Relaxed structures: F-43m BAs(111)A on P-3m1 Pr2O2S(0001)

4 cells of BAs(111)A on 3 of Pr2O2S(0001), with [1-10] along [1-100]; the film is strained by +2.4% and +2.4% in the plane and −0.4% along its normal. The learned potential PET-MAD placed the film on the substrate, for up to three pairs of terminations. DFT then relaxed up to 6 Å on each side of the interface, with the rest of the substrate held and the rest of the film rigid, and the same atoms of each slab alone.

The interface (32 As, 32 B, 18 O, 18 Pr and 9 S atoms), relaxed in r2SCAN+rVV10:
109
Lattice="0 6.9228 0 -5.9954 -3.4614 0 0 0 56" pbc="T T F"
O -2.003 -1.157 7.348
O -4.002 2.304 7.348
O -0.005 2.304 7.348
Pr -4.003 -2.31 7.934
Pr -2.004 1.151 7.934
Pr -0.006 4.613 7.934
S -4.002 0.001 9.916
S -0.005 0.001 9.916
S -2.003 3.462 9.916
Pr -2.005 -1.156 11.884
Pr -4.003 2.305 11.884
Pr -0.006 2.305 11.884
O -3.997 -2.308 12.536
O -1.998 1.154 12.536
O 0 4.615 12.536
O -1.998 -1.154 14.31
O -3.997 2.308 14.31
O 0 2.308 14.31
Pr -3.997 -2.308 14.933
Pr -1.998 1.154 14.933
Pr 0 4.615 14.933
S -3.997 0 16.855
S 0 0 16.855
S -1.998 3.461 16.855
Pr -1.998 -1.154 18.778
Pr -3.997 2.308 18.778
Pr 0 2.308 18.778
O -3.997 -2.308 19.401
O -1.998 1.154 19.401
O 0 4.615 19.401
O -1.998 -1.154 21.174
O -3.997 2.308 21.174
O 0 2.308 21.174
Pr -3.978 -2.294 21.807
Pr -5.992 1.136 21.798
Pr -2.014 1.162 21.799
S -3.967 0.077 23.725
S -0.11 6.843 23.711
S -1.919 3.459 23.75
Pr -5.915 -1.344 25.548
Pr -4.114 2.477 25.58
O -3.829 -2.178 25.822
Pr -1.937 -1.096 25.885
O -2.202 1.401 26.437
O -5.712 0.77 26.494
B -2.391 1.667 27.826
B -5.623 3.628 27.845
B -5.618 0.451 27.878
As -3.615 0.161 28.635
As -0.498 1.919 28.632
As -3.618 3.511 28.552
As -0.611 5.483 28.75
B -3.571 3.588 30.644
B -3.59 0.181 30.689
B -0.547 1.937 30.706
B -0.603 5.404 30.759
As -4.556 -1.572 31.365
As -1.59 0.211 31.388
As -4.588 1.898 31.394
As -1.581 3.644 31.373
B -4.57 -1.544 33.451
B -1.572 0.187 33.451
B -4.57 1.917 33.451
B -1.572 3.648 33.451
As -5.569 0.187 34.124
As -2.571 1.918 34.124
As -5.569 3.648 34.124
As -2.571 5.379 34.124
B -5.569 0.187 36.199
B -2.571 1.917 36.199
B -5.569 3.648 36.199
B -2.571 5.379 36.199
As -3.571 0.187 36.873
As -0.573 1.918 36.873
As -3.571 3.648 36.873
As -0.573 5.379 36.873
B -3.571 0.187 38.947
B -0.573 1.917 38.947
B -3.571 3.648 38.947
B -0.573 5.379 38.947
As -4.57 -1.544 39.621
As -1.572 0.187 39.621
As -4.57 1.918 39.621
As -1.572 3.648 39.621
B -4.57 -1.544 41.695
B -1.572 0.187 41.695
B -4.57 1.917 41.695
B -1.572 3.648 41.695
As -5.569 0.187 42.369
As -2.571 1.918 42.369
As -5.569 3.648 42.369
As -2.571 5.379 42.369
B -5.597 0.188 44.43
B -2.555 1.942 44.431
B -2.555 5.353 44.43
B -5.567 3.648 44.472
As -3.568 0.188 44.946
As -0.573 1.925 45.163
As -3.562 3.65 45.163
As -0.574 5.378 45.162
B -3.564 0.189 46.881
B -0.618 2.005 47.297
B -3.468 3.649 47.297
B -0.62 5.296 47.295
As -4.539 -1.497 47.89
As -1.623 0.189 47.886
As -4.542 1.873 47.882
As -1.568 3.653 48.143
B -3.573 0.188 48.614

The strained slab of F-43m BAs(111)A alone (32 As and 32 B atoms), relaxed in r2SCAN+rVV10:
64
Lattice="0 6.9228 0 -5.9954 -3.4614 0 0 0 33.6" pbc="T T F"
B -5.295 0.387 6.742
B -2.454 2.027 6.743
B -5.294 3.667 6.743
As -3.292 0.199 6.806
As -3.292 3.856 6.802
As -0.464 5.489 6.806
As -0.351 2.027 6.944
B -3.345 0.29 8.973
B -3.345 3.761 8.971
B -0.356 5.487 8.972
B -0.35 2.026 9.061
As -4.347 2.026 9.649
As -4.337 -1.436 9.663
As -1.354 0.286 9.663
As -1.355 3.765 9.663
B -4.346 -1.435 11.733
B -1.348 0.295 11.733
B -4.346 2.026 11.733
B -1.348 3.757 11.733
As -5.345 0.296 12.407
As -2.348 2.026 12.407
As -5.345 3.757 12.407
As -2.348 5.488 12.407
B -5.345 0.295 14.481
B -2.348 2.026 14.481
B -5.345 3.757 14.481
B -2.348 5.488 14.481
As -3.347 0.296 15.155
As -0.349 2.026 15.155
As -3.347 3.757 15.155
As -0.349 5.488 15.155
B -3.347 0.295 17.229
B -0.349 2.026 17.229
B -3.347 3.757 17.229
B -0.349 5.488 17.229
As -4.346 -1.435 17.903
As -1.348 0.296 17.903
As -4.346 2.026 17.903
As -1.348 3.757 17.903
B -4.346 -1.435 19.977
B -1.348 0.295 19.977
B -4.346 2.026 19.977
B -1.348 3.757 19.977
As -5.345 0.296 20.651
As -2.348 2.026 20.651
As -5.345 3.757 20.651
As -2.348 5.488 20.651
B -5.373 0.296 22.713
B -2.331 2.051 22.713
B -2.331 5.462 22.713
B -5.343 3.757 22.755
As -3.344 0.297 23.229
As -0.349 2.033 23.446
As -3.338 3.759 23.445
As -0.35 5.486 23.445
B -3.34 0.297 25.163
B -0.394 2.114 25.58
B -3.244 3.757 25.579
B -0.396 5.404 25.578
As -4.315 -1.388 26.172
As -1.399 0.298 26.169
As -4.318 1.981 26.165
As -1.344 3.761 26.425
B -3.349 0.297 26.896

The interface (32 As, 32 B, 18 O, 18 Pr and 9 S atoms), relaxed in r2SCAN+rVV10:
109
Lattice="0 6.9228 0 -5.9954 -3.4614 0 0 0 56" pbc="T T F"
O -2.003 -1.157 6.723
O -4.002 2.304 6.723
O -0.005 2.304 6.723
Pr -4.003 -2.31 7.308
Pr -2.004 1.151 7.308
Pr -0.006 4.613 7.308
S -4.002 0.001 9.29
S -0.005 0.001 9.29
S -2.003 3.462 9.29
Pr -2.005 -1.156 11.259
Pr -4.003 2.305 11.259
Pr -0.006 2.305 11.259
O -3.997 -2.308 11.911
O -1.998 1.154 11.911
O 0 4.615 11.911
O -1.998 -1.154 13.684
O -3.997 2.308 13.684
O 0 2.308 13.684
Pr -3.997 -2.308 14.307
Pr -1.998 1.154 14.307
Pr 0 4.615 14.307
S -3.997 0 16.23
S 0 0 16.23
S -1.998 3.461 16.23
Pr -1.998 -1.154 18.152
Pr -3.997 2.308 18.152
Pr 0 2.308 18.152
O -3.997 -2.308 18.775
O -1.998 1.154 18.775
O 0 4.615 18.775
O -1.998 -1.154 20.549
O -3.997 2.308 20.549
O 0 2.308 20.549
Pr -2.001 1.155 21.177
Pr -3.994 4.616 21.177
Pr 0 4.611 21.177
S -3.996 -0.003 23.106
S -1.999 3.459 23.102
S -0.001 6.92 23.104
Pr -4.013 2.312 25.04
Pr 0 2.283 25.041
Pr -1.983 5.774 25.041
O -2.058 1.205 25.634
O -0.019 4.529 25.628
O -3.92 4.635 25.633
As 0 6.889 27.63
B -5.138 -1.974 29.136
B -1.753 -0.052 29.139
B -5.106 1.919 29.138
B -2 3.425 29.471
As -5.983 -0.027 29.651
As -2.998 1.678 29.653
As -3.016 5.162 29.65
As -0.003 6.886 30.236
B -3.001 1.688 31.855
B -0.002 3.427 31.853
B -3.005 5.156 31.854
B -0.004 6.885 32.182
As -4.002 -0.039 32.539
As -1.015 1.716 32.612
As -3.973 3.422 32.612
As -1.018 5.131 32.613
B -4.001 -0.041 34.675
B -1.003 1.69 34.675
B -4.001 3.42 34.675
B -1.003 5.151 34.675
As -5 -1.771 35.349
As -2.002 -0.041 35.349
As -5 1.69 35.349
As -2.002 3.421 35.349
B -5 -1.772 37.423
B -2.002 -0.041 37.423
B -5 1.69 37.423
B -2.002 3.421 37.423
As -3.002 1.69 38.097
As -0.004 3.421 38.097
As -3.002 5.152 38.097
As -0.004 6.882 38.097
B -3.002 1.69 40.171
B -0.004 3.421 40.171
B -3.002 5.151 40.171
B -0.004 6.882 40.171
As -4.001 -0.041 40.845
As -1.003 1.69 40.845
As -4.001 3.421 40.845
As -1.003 5.152 40.845
B -4.001 -0.041 42.919
B -1.003 1.69 42.919
B -4.001 3.42 42.919
B -1.003 5.151 42.919
As -5 -1.771 43.593
As -2.002 -0.041 43.593
As -5 1.69 43.593
As -2.002 3.421 43.593
B -4.999 -1.774 45.633
B -2.006 -0.034 45.677
B -4.991 1.688 45.676
B -2.006 3.411 45.676
As -3.002 1.691 46.342
As -0.004 3.424 46.341
As -2.995 5.152 46.344
As -0.004 6.88 46.344
B -5.726 -3.032 48.311
B -3.54 -1.771 48.312
B -5.733 -0.504 48.311
B -3.003 1.69 48.369
As -3.99 -0.018 49.248
As -1.03 1.694 49.254
As -3.986 3.402 49.253

The strained slab of F-43m BAs(111)A alone (32 As and 32 B atoms), relaxed in r2SCAN+rVV10:
64
Lattice="0 6.9228 0 -5.9954 -3.4614 0 0 0 35.84" pbc="T T F"
As -3 5.143 7.085
B -4.738 -1.78 8.619
B -2.131 -0.276 8.62
B -2.13 3.639 8.619
B -4.998 1.682 8.958
As -2.986 1.681 9.138
As -0.009 3.401 9.139
As -0.009 6.885 9.139
As -3 5.142 9.719
B -2.998 1.682 11.338
B -0.003 3.411 11.338
B -0.002 6.875 11.339
B -2.999 5.143 11.665
As -1.001 1.681 12.023
As -4.011 -0.028 12.096
As -4.011 3.39 12.096
As -0.976 5.143 12.096
B -3.998 -0.049 14.157
B -1 1.682 14.157
B -3.998 3.413 14.157
B -1 5.144 14.157
As -4.997 -1.779 14.831
As -2 -0.048 14.831
As -4.997 1.682 14.831
As -2 3.413 14.831
B -4.997 -1.779 16.905
B -2 -0.049 16.905
B -4.997 1.682 16.905
B -2 3.413 16.905
As -2.999 1.682 17.579
As -0.001 3.413 17.579
As -2.999 5.144 17.579
As -0.001 6.875 17.579
B -2.999 1.682 19.653
B -0.001 3.413 19.653
B -2.999 5.143 19.653
B -0.001 6.874 19.653
As -3.998 -0.048 20.327
As -1 1.683 20.327
As -3.998 3.413 20.327
As -1 5.144 20.327
B -3.998 -0.049 22.401
B -1 1.682 22.401
B -3.998 3.413 22.401
B -1 5.144 22.401
As -4.997 -1.779 23.075
As -2 -0.048 23.075
As -4.997 1.682 23.075
As -2 3.413 23.075
B -4.996 -1.781 25.115
B -2.003 -0.041 25.159
B -4.988 1.68 25.158
B -2.003 3.403 25.158
As -2.999 1.683 25.824
As -0.001 3.416 25.823
As -2.993 5.145 25.826
As -0.001 6.872 25.826
B -5.723 -3.039 27.792
B -3.538 -1.779 27.794
B -5.73 -0.512 27.792
B -3 1.682 27.851
As -3.987 -0.026 28.73
As -1.027 1.686 28.735
As -3.983 3.394 28.735
